Relaxed structures from a DFT study of one Ne atom in amorphous SiO2 of ordinary density, built by bond switching

They can include metastable forms, forms that only their symmetry keeps from distorting, and reference structures, such as a clean host or a free molecule. Many lattices were held, and may come from another functional. Learned potentials proposed many of the starting structures, and made any amorphous part.

A cell of the film with one added Ne (1 Ne, 72 O and 36 Si atoms), relaxed in r2SCAN+rVV10:
109
Lattice="11.7756 0.2864 0.1297 0.2856 11.2206 -0.2458 0.1298 -0.2514 12.2346" pbc="T T T"
O 3.245 4.209 -0.001
Si 11.584 8.248 0.098
O 9.653 4.529 0.333
O 10.295 9.208 0.289
O 1.125 2.723 0.416
O 6.588 5.248 0.611
O 0.372 0.267 0.693
O 5.496 10.929 0.798
Si 8.886 9.703 0.929
O 3.543 1.752 0.959
Si 2.606 3.073 0.961
O 0.855 8.002 1.205
O 8.633 2.321 1.252
O 9.126 11.078 1.726
Si 4.652 0.988 1.866
O 8.319 8.65 2.011
O 5.877 1.985 2.209
Si 6.33 5.256 2.202
O 2.722 6.327 2.168
Si 0.086 0.307 2.308
Si 9.086 1.364 2.453
O 2.523 3.684 2.459
O 4.815 4.891 2.533
Si 1.387 7.167 2.469
O 6.696 6.729 2.734
O 11.586 10.397 2.74
O 10.655 1.637 2.76
O 0.238 6.071 2.832
O 7.186 4.136 2.99
Si 3.286 5.028 2.955
O 9.308 6.409 3.018
O 1.399 0.733 3.134
Si 8.072 7.481 3.084
O 3.994 0.523 3.267
Si 6.755 2.637 3.404
O 8.118 1.789 3.673
O 1.721 8.137 3.714
Si 10.691 6.717 3.8
O 10.66 8.323 4.025
Si 10.945 9.895 4.143
Si 2.644 0.516 4.15
O 3.142 5.17 4.545
O 9.56 10.626 4.522
O 7.936 8.029 4.589
O 2.864 10.303 4.653
O 5.895 2.587 4.777
Si 1.773 9.166 4.96
O 10.808 5.984 5.219
O 2.631 1.662 5.29
O 12.081 10.143 5.27
O 6.871 0.284 5.737
Ne 11.385 2.559 5.77
Si 8.63 10.893 5.827
Si 6.164 1.706 6.114
Si 3.171 5.199 6.152
Si 7.972 8.003 6.201
O 2.117 8.384 6.316
O 8.363 9.513 6.637
Si 3.247 2.107 6.723
O 1.759 5.764 6.695
O 4.256 6.278 6.676
O 6.553 7.468 6.718
O 3.389 3.721 6.756
Si 10.558 6.431 6.753
O 9.057 7.002 6.847
O 4.743 1.479 6.859
O 9.183 0.751 6.959
O 7.227 2.507 7.04
Si 1.415 7.255 7.235
O 11.572 7.606 7.253
O 10.765 5.116 7.625
Si 5.549 6.577 7.594
O 2.29 1.611 7.949
Si 8.465 1.868 7.88
O 6.063 5.072 7.983
O 9.382 3.065 8.408
O 1.993 7.473 8.709
Si 10.571 4.073 8.816
O 5.286 7.458 8.933
O 11.892 3.168 8.972
O 7.848 1.04 9.132
Si 1.509 2.19 9.255
Si 5.913 4.427 9.463
O 6.021 2.829 9.684
O 2.447 3.331 9.881
O 4.49 4.928 10.053
O 10.253 4.955 10.136
Si 7.107 1.806 10.346
O 7.108 5.121 10.279
Si 2.143 7.373 10.304
O 1.208 1.062 10.415
Si 5.126 8.042 10.435
O 5.681 9.557 10.596
Si 3.097 4.509 10.743
O 2.143 5.812 10.764
O 3.543 8.034 10.786
O 0.847 8.122 10.927
O 8.235 2.683 11.093
O 6.418 0.719 11.298
O 6.006 7.174 11.502
Si 9.977 5.566 11.614
Si 7.097 5.989 11.625
O 10.727 1.973 11.702
O 8.637 6.499 11.737
Si 6.492 10.458 11.671
Si 0.486 1.271 11.869
O 7.908 9.736 12.013
O 11.195 6.476 12.122
Si 9.396 2.757 12.198

A cell of the film with one added Ne (1 Ne, 72 O and 36 Si atoms), relaxed in r2SCAN+rVV10:
109
Lattice="11.7756 0.2864 0.1297 0.2856 11.2206 -0.2458 0.1298 -0.2514 12.2346" pbc="T T T"
O 3.248 4.202 0.002
Si 11.585 8.248 0.099
O 9.656 4.528 0.335
O 10.298 9.209 0.291
O 1.128 2.716 0.419
O 6.586 5.242 0.611
O 0.369 0.262 0.693
O 5.5 10.924 0.805
Si 8.888 9.703 0.931
O 3.547 1.747 0.965
Si 2.609 3.067 0.965
O 0.858 8 1.205
O 8.638 2.321 1.258
O 9.125 11.077 1.73
Si 4.656 0.984 1.873
O 8.322 8.648 2.011
O 5.882 1.981 2.214
Si 6.33 5.254 2.203
O 2.72 6.321 2.168
Si 0.087 0.301 2.308
Si 9.089 1.362 2.458
O 2.525 3.679 2.462
O 4.816 4.889 2.536
Si 1.386 7.162 2.469
O 6.696 6.728 2.73
O 11.586 10.392 2.741
O 10.659 1.632 2.764
O 0.234 6.069 2.829
O 7.187 4.136 2.992
Si 3.286 5.025 2.956
O 9.306 6.405 3.023
O 1.405 0.723 3.13
Si 8.072 7.479 3.085
O 3.999 0.522 3.276
Si 6.758 2.636 3.407
O 8.123 1.79 3.678
O 1.72 8.129 3.717
Si 10.69 6.715 3.801
O 10.657 8.321 4.026
Si 10.944 9.891 4.145
Si 2.644 0.509 4.152
O 3.141 5.169 4.546
O 9.562 10.625 4.526
O 7.931 8.029 4.589
O 2.865 10.296 4.653
O 5.899 2.588 4.781
Si 1.773 9.159 4.962
O 10.811 5.985 5.221
O 2.621 1.655 5.293
O 12.081 10.138 5.272
O 6.872 0.282 5.738
Si 8.631 10.89 5.83
Si 6.163 1.703 6.116
Si 3.17 5.196 6.152
Si 7.97 8.001 6.202
O 2.116 8.38 6.32
O 8.362 9.511 6.639
Si 3.244 2.103 6.723
O 1.757 5.759 6.696
O 4.254 6.275 6.68
O 6.552 7.465 6.719
O 3.39 3.717 6.754
Si 10.557 6.429 6.755
O 9.056 7 6.845
O 4.74 1.473 6.855
O 9.182 0.748 6.964
O 7.224 2.501 7.047
Si 1.414 7.249 7.239
O 11.57 7.602 7.26
O 10.76 5.111 7.624
Si 5.549 6.574 7.596
Si 8.463 1.864 7.887
O 2.291 1.61 7.953
O 6.062 5.069 7.984
O 9.379 3.062 8.415
O 1.995 7.464 8.712
Si 10.569 4.071 8.819
O 5.288 7.456 8.935
O 11.89 3.166 8.974
O 7.848 1.036 9.141
Si 1.508 2.189 9.257
Ne 10.217 9.87 9.366
Si 5.913 4.425 9.465
O 6.022 2.827 9.688
O 2.443 3.331 9.885
O 4.49 4.925 10.056
O 10.253 4.956 10.138
O 7.108 5.12 10.28
Si 2.144 7.37 10.308
O 1.207 1.059 10.416
Si 7.107 1.804 10.352
Si 5.128 8.04 10.438
O 5.683 9.555 10.6
Si 3.097 4.506 10.748
O 2.146 5.811 10.774
O 3.544 8.034 10.787
O 0.848 8.121 10.927
O 8.234 2.682 11.1
O 6.415 0.719 11.305
O 6.006 7.171 11.505
Si 9.977 5.566 11.616
Si 7.097 5.986 11.628
O 10.727 1.971 11.703
O 8.636 6.496 11.742
Si 6.493 10.456 11.675
Si 0.487 1.267 11.871
O 7.912 9.737 12.013
O 11.195 6.476 12.124
Si 9.397 2.756 12.202

A cell of the film with one added Ne (1 Ne, 72 O and 36 Si atoms), relaxed in r2SCAN+rVV10:
109
Lattice="11.7756 0.2864 0.1297 0.2856 11.2206 -0.2458 0.1298 -0.2514 12.2346" pbc="T T T"
O 3.242 4.209 0
Si 11.584 8.241 0.099
O 9.652 4.523 0.335
O 10.294 9.2 0.288
O 1.122 2.724 0.419
O 6.585 5.232 0.604
O 0.371 0.266 0.695
O 5.488 10.927 0.804
Si 8.886 9.696 0.932
O 3.539 1.754 0.961
Si 2.603 3.075 0.963
O 0.856 7.996 1.205
O 8.631 2.314 1.252
O 9.13 11.072 1.725
Si 4.646 0.988 1.87
O 8.325 8.646 2.018
O 5.875 1.981 2.208
Si 6.336 5.243 2.197
O 2.735 6.334 2.174
Si 0.084 0.306 2.309
Si 9.085 1.358 2.453
O 2.522 3.69 2.46
O 4.821 4.886 2.535
Si 1.398 7.173 2.473
O 6.714 6.713 2.724
O 11.586 10.396 2.741
O 10.652 1.635 2.761
O 0.256 6.072 2.846
O 7.191 4.125 2.988
Si 3.292 5.03 2.957
O 9.326 6.402 3.012
O 1.395 0.735 3.134
Si 8.085 7.467 3.083
O 3.987 0.535 3.274
Si 6.754 2.629 3.403
Ne 5.214 9.028 3.46
O 8.115 1.778 3.673
O 1.733 8.154 3.708
Si 10.703 6.714 3.803
O 10.666 8.32 4.026
Si 10.944 9.893 4.144
Si 2.636 0.527 4.156
O 3.149 5.168 4.548
O 9.556 10.62 4.52
O 7.946 8.006 4.591
O 2.857 10.321 4.67
O 5.894 2.582 4.776
Si 1.773 9.174 4.963
O 10.808 5.984 5.224
O 2.618 1.679 5.291
O 12.077 10.143 5.273
O 6.866 0.277 5.735
Si 8.626 10.887 5.825
Si 6.159 1.699 6.112
Si 3.173 5.2 6.154
Si 7.974 7.993 6.203
O 2.114 8.384 6.316
O 8.361 9.506 6.633
Si 3.243 2.111 6.724
O 1.759 5.763 6.693
O 4.255 6.281 6.68
O 6.554 7.464 6.718
O 3.395 3.724 6.763
Si 10.558 6.426 6.759
O 4.735 1.472 6.853
O 9.058 6.996 6.857
O 9.177 0.746 6.957
O 7.22 2.499 7.041
Si 1.415 7.253 7.236
O 11.572 7.601 7.261
O 10.765 5.107 7.626
Si 5.55 6.574 7.596
Si 8.459 1.862 7.882
O 2.289 1.611 7.952
O 6.06 5.067 7.982
O 9.377 3.06 8.408
O 1.996 7.472 8.709
Si 10.567 4.066 8.819
O 5.291 7.455 8.937
O 11.887 3.16 8.976
O 7.843 1.034 9.135
Si 1.507 2.188 9.258
Si 5.911 4.423 9.463
O 6.019 2.825 9.688
O 2.443 3.331 9.882
O 4.489 4.925 10.055
O 10.249 4.95 10.137
Si 7.105 1.801 10.349
O 7.108 5.119 10.275
Si 2.143 7.37 10.304
O 1.21 1.06 10.419
Si 5.127 8.037 10.44
O 5.679 9.552 10.603
Si 3.095 4.508 10.744
O 2.141 5.81 10.764
O 3.543 8.029 10.788
O 0.846 8.118 10.927
O 8.234 2.678 11.094
O 6.417 0.715 11.304
O 6.005 7.167 11.507
Si 9.976 5.561 11.617
Si 7.096 5.981 11.626
O 10.726 1.968 11.702
O 8.636 6.492 11.742
Si 6.488 10.454 11.678
Si 0.486 1.27 11.872
O 7.902 9.73 12.022
O 11.195 6.469 12.124
Si 9.394 2.751 12.199

A cell of the film with one added Ne (1 Ne, 72 O and 36 Si atoms), relaxed in r2SCAN+rVV10:
109
Lattice="11.7756 0.2864 0.1297 0.2856 11.2206 -0.2458 0.1298 -0.2514 12.2346" pbc="T T T"
O 3.239 4.203 0.002
Si 11.584 8.246 0.099
O 9.657 4.525 0.331
O 10.294 9.204 0.293
O 1.121 2.718 0.426
O 6.59 5.244 0.617
O 0.371 0.26 0.696
O 5.493 10.924 0.803
Si 8.885 9.699 0.934
O 3.541 1.748 0.965
Si 2.603 3.069 0.967
O 0.857 7.997 1.204
O 8.636 2.322 1.26
O 9.124 11.076 1.727
Si 4.65 0.984 1.872
O 8.32 8.647 2.019
O 5.877 1.981 2.212
Si 6.33 5.252 2.209
O 2.722 6.323 2.171
Si 0.085 0.299 2.311
Si 9.086 1.36 2.457
O 2.523 3.681 2.465
O 4.815 4.887 2.538
Si 1.387 7.164 2.47
O 6.696 6.725 2.74
O 11.584 10.39 2.742
O 10.656 1.63 2.765
O 0.237 6.069 2.832
O 7.185 4.132 2.998
Si 3.286 5.025 2.96
O 9.308 6.403 3.023
O 1.4 0.722 3.136
Si 8.073 7.476 3.09
O 3.994 0.522 3.275
Si 6.754 2.631 3.408
O 8.118 1.783 3.678
O 1.721 8.135 3.713
Si 10.692 6.713 3.802
O 10.659 8.318 4.028
Si 10.944 9.889 4.146
Si 2.642 0.51 4.155
O 3.142 5.168 4.55
O 9.56 10.621 4.526
O 7.937 8.023 4.595
O 2.866 10.298 4.659
O 5.893 2.579 4.78
Si 1.774 9.161 4.962
O 10.811 5.981 5.221
O 2.621 1.656 5.296
O 12.081 10.138 5.272
O 6.87 0.276 5.742
Si 8.631 10.887 5.831
Si 6.16 1.697 6.117
Si 3.172 5.194 6.156
Si 7.974 7.997 6.208
O 2.116 8.376 6.317
O 8.368 9.507 6.643
Si 3.244 2.101 6.726
O 1.761 5.757 6.703
O 4.259 6.272 6.68
O 6.556 7.464 6.726
O 3.392 3.715 6.758
Si 10.56 6.424 6.756
O 4.738 1.468 6.859
O 9.059 6.994 6.852
O 9.182 0.748 6.962
O 7.221 2.499 7.044
Si 1.416 7.249 7.24
O 11.572 7.598 7.26
O 10.766 5.103 7.621
Si 5.55 6.572 7.599
Si 8.461 1.863 7.884
O 2.289 1.606 7.955
O 6.063 5.066 7.989
O 9.374 3.062 8.413
Ne 11.903 10.55 8.367
O 1.996 7.473 8.713
Si 10.568 4.066 8.818
O 5.284 7.453 8.938
O 11.884 3.154 8.976
O 7.847 1.033 9.137
Si 1.506 2.185 9.26
Si 5.911 4.421 9.469
O 6.021 2.823 9.69
O 2.437 3.334 9.882
O 4.488 4.921 10.059
O 10.252 4.955 10.134
O 7.106 5.115 10.285
Si 2.142 7.373 10.308
O 1.212 1.059 10.423
Si 7.107 1.8 10.351
Si 5.125 8.038 10.44
O 5.682 9.552 10.6
Si 3.092 4.507 10.747
O 2.143 5.813 10.77
O 3.542 8.033 10.791
O 0.845 8.123 10.927
O 8.235 2.676 11.098
O 6.418 0.714 11.305
O 6.005 7.169 11.507
Si 9.977 5.564 11.613
Si 7.097 5.984 11.631
O 10.726 1.965 11.706
O 8.637 6.495 11.74
Si 6.491 10.453 11.677
Si 0.486 1.266 11.875
O 7.905 9.729 12.019
O 11.195 6.474 12.121
Si 9.397 2.752 12.202

A cell of the film with one added Ne (1 Ne, 72 O and 36 Si atoms), relaxed in r2SCAN+rVV10:
109
Lattice="11.7756 0.2864 0.1297 0.2856 11.2206 -0.2458 0.1298 -0.2514 12.2346" pbc="T T T"
O 3.238 4.189 -0.001
Si 11.584 8.242 0.107
O 9.656 4.527 0.347
O 10.297 9.203 0.305
O 1.124 2.701 0.428
O 6.595 5.227 0.629
O 0.356 0.249 0.699
O 5.498 10.913 0.815
Si 8.888 9.693 0.948
O 3.546 1.738 0.966
Si 2.605 3.056 0.968
O 0.856 7.992 1.213
O 8.631 2.327 1.278
O 9.117 11.075 1.734
Si 4.652 0.975 1.878
O 8.328 8.642 2.035
O 5.876 1.974 2.221
Si 6.329 5.244 2.22
O 2.716 6.315 2.177
Si 0.076 0.289 2.314
Si 9.08 1.358 2.47
O 2.524 3.671 2.465
O 4.811 4.883 2.538
Si 1.382 7.157 2.478
O 6.694 6.72 2.744
O 10.65 1.623 2.775
O 0.23 6.064 2.839
O 11.574 10.382 2.75
O 7.176 4.127 3.02
Si 3.283 5.017 2.962
O 9.302 6.394 3.039
O 1.396 0.711 3.13
Si 8.069 7.47 3.102
O 3.99 0.515 3.279
Si 6.746 2.624 3.423
O 8.111 1.777 3.692
O 1.715 8.126 3.724
Si 10.688 6.706 3.814
O 10.652 8.312 4.041
Si 2.635 0.504 4.154
Si 10.935 9.884 4.156
O 9.551 10.615 4.536
O 3.142 5.162 4.553
O 7.926 8.019 4.605
O 2.858 10.294 4.662
O 5.878 2.567 4.79
Si 1.768 9.156 4.969
O 10.812 5.976 5.233
O 2.606 1.657 5.287
O 12.075 10.133 5.28
O 6.853 0.266 5.749
Si 8.618 10.884 5.838
Si 6.136 1.683 6.127
Si 3.17 5.19 6.159
Si 7.968 7.995 6.218
O 2.114 8.378 6.327
Si 3.22 2.099 6.723
O 1.759 5.756 6.702
O 4.258 6.265 6.691
O 6.553 7.457 6.739
O 8.357 9.506 6.653
O 3.387 3.71 6.758
Si 10.557 6.424 6.766
O 4.71 1.453 6.863
O 9.058 6.996 6.858
O 9.164 0.752 6.964
O 7.19 2.485 7.061
Si 1.415 7.246 7.246
O 11.572 7.596 7.27
O 10.759 5.106 7.635
Si 5.55 6.56 7.611
O 2.245 1.617 7.94
Si 8.441 1.862 7.892
O 6.064 5.054 7.996
O 9.345 3.074 8.41
O 1.997 7.462 8.719
Si 10.543 4.068 8.827
O 11.852 3.149 8.992
O 5.287 7.437 8.954
O 7.848 1.028 9.153
Si 1.479 2.184 9.259
Si 5.908 4.41 9.477
O 6.021 2.814 9.708
Ne 4.009 0.544 9.84
O 2.415 3.329 9.882
O 4.478 4.904 10.052
O 10.229 4.955 10.144
O 7.097 5.11 10.296
Si 2.143 7.367 10.315
O 1.19 1.052 10.419
Si 7.112 1.794 10.369
Si 5.126 8.025 10.454
O 5.692 9.536 10.615
Si 3.083 4.495 10.746
O 2.142 5.807 10.779
O 3.541 8.03 10.798
O 0.846 8.118 10.935
O 8.236 2.678 11.112
O 6.438 0.703 11.328
O 5.991 7.152 11.528
Si 9.969 5.564 11.625
Si 7.091 5.974 11.645
O 10.719 1.965 11.721
Si 6.499 10.439 11.691
O 8.628 6.493 11.755
Si 0.478 1.256 11.879
O 7.909 9.71 12.031
O 11.191 6.472 12.125
Si 9.394 2.755 12.22

A cell of the film with one added Ne (1 Ne, 72 O and 36 Si atoms), relaxed in r2SCAN+rVV10:
109
Lattice="11.7756 0.2864 0.1297 0.2856 11.2206 -0.2458 0.1298 -0.2514 12.2346" pbc="T T T"
O 3.25 4.213 -0.008
Si 11.595 8.258 0.089
O 9.654 4.543 0.323
O 10.309 9.223 0.279
O 1.139 2.715 0.408
O 6.616 5.229 0.608
O 0.342 0.276 0.689
O 5.509 10.932 0.807
Si 8.899 9.718 0.922
O 3.567 1.772 0.974
Si 2.615 3.079 0.959
O 0.865 8.014 1.196
O 8.645 2.346 1.271
O 9.134 11.095 1.719
Si 4.669 0.994 1.875
O 8.334 8.663 2.003
O 5.898 1.986 2.218
Si 6.34 5.258 2.197
O 2.729 6.339 2.164
Si 0.084 0.311 2.307
Si 9.094 1.377 2.463
O 2.52 3.699 2.453
O 4.821 4.896 2.512
Si 1.391 7.175 2.461
O 6.701 6.739 2.71
O 11.586 10.401 2.739
O 10.662 1.645 2.779
O 0.239 6.08 2.815
Si 3.294 5.037 2.946
O 7.188 4.149 3.007
O 9.31 6.415 3.006
O 1.412 0.725 3.114
Si 8.076 7.49 3.069
O 4.006 0.528 3.273
Si 6.765 2.646 3.416
O 8.13 1.799 3.687
O 1.72 8.141 3.709
Si 10.694 6.722 3.786
O 10.66 8.326 4.021
Si 2.648 0.515 4.143
Si 10.945 9.898 4.141
O 3.164 5.174 4.538
O 9.56 10.628 4.52
O 7.932 8.037 4.573
O 2.866 10.304 4.649
O 5.9 2.595 4.785
Si 1.774 9.168 4.956
O 10.813 5.985 5.203
O 2.622 1.663 5.282
O 12.081 10.145 5.268
O 6.871 0.286 5.733
Si 8.629 10.893 5.825
Si 6.163 1.706 6.117
Si 3.176 5.197 6.144
Si 7.969 8.003 6.186
O 2.117 8.383 6.31
O 8.357 9.512 6.63
Si 3.242 2.104 6.715
O 3.389 3.718 6.749
O 1.758 5.759 6.675
O 4.255 6.274 6.685
Si 10.556 6.428 6.736
O 6.553 7.458 6.698
O 9.058 7.003 6.825
O 4.738 1.474 6.852
O 9.181 0.749 6.961
O 7.225 2.5 7.05
Si 1.415 7.247 7.223
O 11.572 7.597 7.245
O 10.747 5.108 7.603
Si 5.559 6.569 7.587
O 2.284 1.604 7.939
Si 8.465 1.863 7.888
O 6.072 5.063 7.974
O 9.383 3.058 8.419
O 1.996 7.46 8.696
Si 10.571 4.077 8.807
O 5.319 7.452 8.929
O 11.901 3.186 8.955
O 7.851 1.034 9.141
Si 1.505 2.187 9.244
Si 5.915 4.421 9.455
O 6.019 2.823 9.68
O 2.462 3.305 9.879
O 4.489 4.925 10.039
O 10.264 4.966 10.125
Si 7.102 1.801 10.349
O 7.111 5.11 10.273
Si 2.147 7.349 10.29
O 1.178 1.065 10.4
Si 5.141 8.018 10.435
O 5.686 9.536 10.61
Si 3.099 4.497 10.732
O 2.126 5.786 10.741
O 3.558 7.977 10.772
O 0.864 8.12 10.917
O 8.221 2.678 11.108
O 6.402 0.713 11.292
O 6.013 7.154 11.509
Ne 3.178 10.54 11.459
Si 9.985 5.577 11.602
Si 7.109 5.975 11.622
O 10.719 1.99 11.7
O 8.643 6.505 11.721
Si 6.494 10.453 11.674
Si 0.476 1.278 11.863
O 7.92 9.746 12.007
O 11.201 6.487 12.115
Si 9.389 2.769 12.203

A cell of the film with one added Ne (1 Ne, 72 O and 36 Si atoms), relaxed in r2SCAN+rVV10:
109
Lattice="11.4902 0.0023 0.0494 0.0017 11.7105 0.0344 0.0495 0.0341 11.5699" pbc="T T T"
O 4.954 4.172 0.238
O 2.561 5.832 0.204
Si 6.045 7.626 0.23
O 0.741 7.673 0.249
Si 1.249 2.072 0.353
Si 4.322 2.676 0.386
O 2.733 2.682 0.629
O 1.284 0.517 0.827
O 5.085 6.686 1.123
O 0.194 2.998 1.173
Si 8.13 4.204 1.152
Si 1.547 6.611 1.207
O 7.075 8.403 1.164
Si 6.795 1.52 1.453
Si 5.328 5.144 1.493
O 5.229 2.005 1.588
O 7.918 2.67 1.575
O 9.61 4.687 1.559
O 6.916 5.028 1.859
O 0.584 5.517 1.917
Si 11.079 4.244 2.085
O 9.269 9.264 2.066
O 2.402 7.458 2.314
Si 1.235 11.525 2.311
Si 7.814 8.722 2.537
O 2.157 10.182 2.469
O 11.183 11.065 2.602
O 7.134 0.539 2.663
O 4.343 4.695 2.666
O 0.18 8.481 2.809
Si 10.545 9.617 2.966
Si 1.755 8.722 3.101
O 1.709 0.966 3.297
O 7.059 9.822 3.435
O 7.883 7.42 3.493
O 10.874 3.802 3.637
Si 7.153 11.321 4.009
O 3.388 2.803 4.234
Si 4.184 4.202 4.182
O 10.098 9.617 4.508
Si 2.439 1.562 4.601
O 8.348 3.761 4.561
O 1.983 8.751 4.696
O 5.671 4.024 4.784
Si 9.921 3.609 4.939
O 3.31 5.356 4.886
O 5.839 11.583 4.9
O 8.491 11.575 4.91
Si 8.221 7.157 5.048
O 9.823 6.877 5.085
O 3.289 0.377 5.271
Si 7.104 4.318 5.454
Si 9.813 10.824 5.523
O 1.295 2.05 5.633
O 10.124 2.183 5.636
O 7.347 5.912 5.604
O 0.881 6.232 5.665
O 4.173 9.62 5.682
O 11.182 11.658 5.729
Si 4.541 11.204 5.766
O 7.837 8.402 6.01
O 10.362 4.613 6.132
Si 2.408 5.893 6.101
Si 10.818 6.156 6.136
Si 2.815 8.823 6.087
Si 11.404 1.446 6.267
O 3.072 7.298 6.591
O 7.118 3.583 6.897
O 9.562 10.163 6.968
O 2.396 4.72 7.208
Si 8.267 9.268 7.309
O 2.036 9.603 7.29
O 4.809 11.494 7.337
O 10.58 6.814 7.592
O 7.143 10.357 7.635
O 4.627 3.353 7.702
O 11.445 1.531 7.887
Si 6.172 3.374 8.189
Si 3.131 3.683 8.212
O 2.408 2.254 8.311
Si 5.706 10.556 8.3
O 5.107 9.055 8.479
O 8.597 8.318 8.559
Si 9.527 7.019 8.804
Si 1.178 1.395 8.907
O 8.575 5.737 8.94
Si 1.744 9.945 8.861
O 6.642 2.02 8.965
O 1.539 11.53 9.044
O 6.264 4.64 9.187
O 0.493 9.088 9.45
O 3.082 4.444 9.645
O 1.386 6.557 9.559
O 3.947 6.953 9.681
O 5.796 11.318 9.711
Si 4.276 8.537 9.765
O 2.963 9.467 9.824
Si 7.418 5.39 10.012
Si 6.049 1.113 10.179
Si 2.773 5.939 10.16
O 10.356 7.196 10.175
Si 0.4 7.67 10.245
O 0.85 2.035 10.362
O 4.655 1.841 10.615
O 6.875 6.746 10.708
Ne 9.032 10.34 10.74
O 8.031 4.396 11.122
O 5.169 8.766 11.086
O 6.982 0.977 11.503

A cell of the film with one added Ne (1 Ne, 72 O and 36 Si atoms), relaxed in r2SCAN+rVV10:
109
Lattice="11.4902 0.0023 0.0494 0.0017 11.7105 0.0344 0.0495 0.0341 11.5699" pbc="T T T"
O 4.954 4.173 0.238
O 2.563 5.829 0.204
Si 6.044 7.627 0.23
O 0.743 7.67 0.249
Si 1.252 2.072 0.353
Si 4.319 2.679 0.389
O 2.732 2.687 0.639
O 1.286 0.516 0.825
Si 8.13 4.206 1.149
O 5.085 6.685 1.122
O 0.189 2.995 1.168
Si 1.548 6.608 1.207
O 7.072 8.402 1.166
Si 6.792 1.521 1.448
Si 5.329 5.144 1.494
O 5.228 2.008 1.59
O 7.918 2.668 1.559
O 9.61 4.686 1.56
O 6.916 5.026 1.86
O 0.585 5.512 1.916
Si 11.079 4.24 2.083
O 9.27 9.262 2.059
O 2.401 7.456 2.315
Si 1.235 11.523 2.308
Si 7.815 8.722 2.536
O 2.156 10.181 2.469
O 11.183 11.064 2.596
O 7.135 0.544 2.66
O 4.343 4.695 2.666
O 0.178 8.48 2.811
Si 10.543 9.617 2.962
Si 1.754 8.72 3.101
O 1.707 0.966 3.293
O 7.063 9.826 3.432
O 7.882 7.423 3.496
O 10.874 3.796 3.635
Si 7.153 11.326 4.005
O 3.393 2.798 4.232
Si 4.185 4.199 4.182
O 10.089 9.621 4.502
Si 2.439 1.56 4.597
O 8.349 3.76 4.56
O 1.982 8.75 4.695
O 5.672 4.024 4.783
Si 9.923 3.609 4.939
O 3.308 5.35 4.885
O 5.837 11.585 4.895
O 8.488 11.583 4.908
O 9.823 6.884 5.088
Si 8.22 7.16 5.051
O 3.286 0.373 5.267
Si 7.106 4.318 5.454
Si 9.81 10.829 5.518
O 1.296 2.051 5.629
O 10.125 2.187 5.643
O 7.35 5.912 5.605
O 0.882 6.235 5.662
O 4.174 9.618 5.677
O 11.182 11.66 5.721
Si 4.54 11.201 5.76
O 7.834 8.402 6.016
O 10.363 4.617 6.128
Si 2.407 5.893 6.099
Si 10.819 6.16 6.135
Si 2.816 8.821 6.085
Si 11.406 1.445 6.266
O 3.075 7.296 6.589
O 7.12 3.582 6.897
O 9.56 10.169 6.963
O 2.391 4.722 7.209
Si 8.269 9.273 7.312
O 2.038 9.6 7.29
O 4.808 11.491 7.331
O 10.584 6.815 7.592
O 7.143 10.36 7.643
O 4.628 3.361 7.695
O 11.452 1.525 7.886
Si 6.171 3.376 8.187
Si 3.131 3.684 8.208
O 2.414 2.252 8.302
Si 5.701 10.555 8.299
O 5.106 9.052 8.476
O 8.608 8.329 8.565
Si 9.531 7.023 8.803
Si 1.188 1.392 8.904
O 8.571 5.746 8.934
Si 1.746 9.942 8.86
O 6.629 2.018 8.964
O 1.546 11.528 9.044
O 6.266 4.641 9.186
O 0.494 9.086 9.449
O 3.082 4.441 9.644
O 1.39 6.556 9.559
O 3.951 6.949 9.682
O 5.779 11.318 9.709
Si 4.277 8.534 9.764
O 2.962 9.461 9.824
Si 7.417 5.398 10.008
Ne 9.45 1.991 10.127
Si 6.035 1.112 10.178
Si 2.775 5.936 10.16
O 10.36 7.19 10.175
Si 0.403 7.667 10.245
O 0.868 2.037 10.358
O 4.644 1.842 10.617
O 6.872 6.753 10.703
O 8.032 4.41 11.121
O 5.168 8.767 11.085
O 6.969 0.969 11.5
